Relaxed point defects in Sr4Hf3SnO12 (P-1)

Each is one defect in a periodic cell, named by the atoms that it adds and removes. Nearby atoms may have rearranged, and its site needn't be the most stable one. Unless it was free, the lattice is the bulk crystal's, which may come from another functional.

One Hf vacancy (Hf11O48Sn4Sr16), relaxed in r2SCAN:
79
Lattice="-0.0043 -11.5145 0.0017 -5.7764 5.7559 8.1423 -5.7864 -17.2707 -8.1476" pbc="T T T"
Sr -5.478 -25.799 -6.271
O -5.756 -23.318 -6.057
Sr -5.841 -20.209 -6.094
O -5.705 -17.64 -6.115
O -7.456 -21.658 -4.327
O -4.499 -21.43 -4.289
O -7.434 -16.039 -4.301
O -4.531 -15.677 -4.301
Sn -8.662 -14.416 -4.079
Sn -2.895 -8.647 -4.061
Hf -5.825 -17.241 -4.046
Sn -2.918 -14.348 -3.981
Hf -5.802 -11.493 -4.023
O -4.208 -18.575 -3.809
O -7.122 -13.07 -3.745
O -7.134 -18.904 -3.617
O -4.27 -12.771 -3.599
Sr -5.682 -14.403 -2.064
Sr -8.561 -11.677 -2.06
Sr -2.709 -11.485 -2.072
Sr -2.781 -5.795 -2.064
O -5.757 -16.882 -2.024
O -8.732 -14.799 -2.046
O -3.004 -14.802 -2.007
O -6.049 -11.006 -1.997
O -2.933 -8.972 -2.026
Sr -5.575 -8.536 -1.975
Sr -8.506 -17.46 -1.819
O -1.267 -13.087 -0.388
O -4.146 -12.675 -0.353
O -8.745 -9.738 -0.352
O -10.131 -18.534 -0.307
O -7.024 -13.156 -0.295
O -9.953 -12.837 -0.322
O -6.893 -7.316 -0.289
O -1.338 -7.286 -0.283
O -4.056 -6.931 -0.214
Hf -8.66 -14.417 -0.012
Hf -2.908 -14.381 -0.004
Hf -5.745 -11.551 -0.044
Hf -2.868 -8.588 0.038
Hf -5.746 -5.758 0.024
O -1.493 -10.173 0.226
O -4.572 -9.842 0.248
O -7.399 -16.011 0.29
O -10.298 -15.636 0.266
O -9.973 -10.072 0.331
O -7.647 -10.362 0.364
O -1.649 -4.396 0.391
O -4.528 -4.011 0.367
Sr -6.308 -8.604 1.838
Sr -8.8 -17.314 1.948
O -8.631 -14.036 2.045
O -5.763 -11.845 2.013
Sr -3.037 -11.264 1.999
O -2.761 -2.226 1.98
Sr -6.005 -14.423 2.072
O -2.743 -8.317 2.058
O -5.667 -6.095 2.085
Sr -2.972 -5.802 2.054
Sr -8.835 -11.532 2.222
O -8.725 -8.159 2.254
O -7.408 -10.213 3.833
O -4.512 -9.894 3.761
O -7.374 -4.469 3.805
O -4.443 -4.075 3.869
Sn -2.896 -2.767 3.87
Hf -5.791 -11.453 4.076
Hf -5.758 -5.757 4.099
O -7.085 -1.579 4.316
O -4.162 -7.047 4.366
O -7.073 -7.283 4.494
O -4.188 -1.324 4.509
O -5.693 -5.282 6.133
O -5.946 0.433 6.095
Sr -5.597 2.888 6.059
Sr -5.698 -2.747 6.164
Hf -5.783 0.03 8.13
Hf -5.778 5.67 8.118
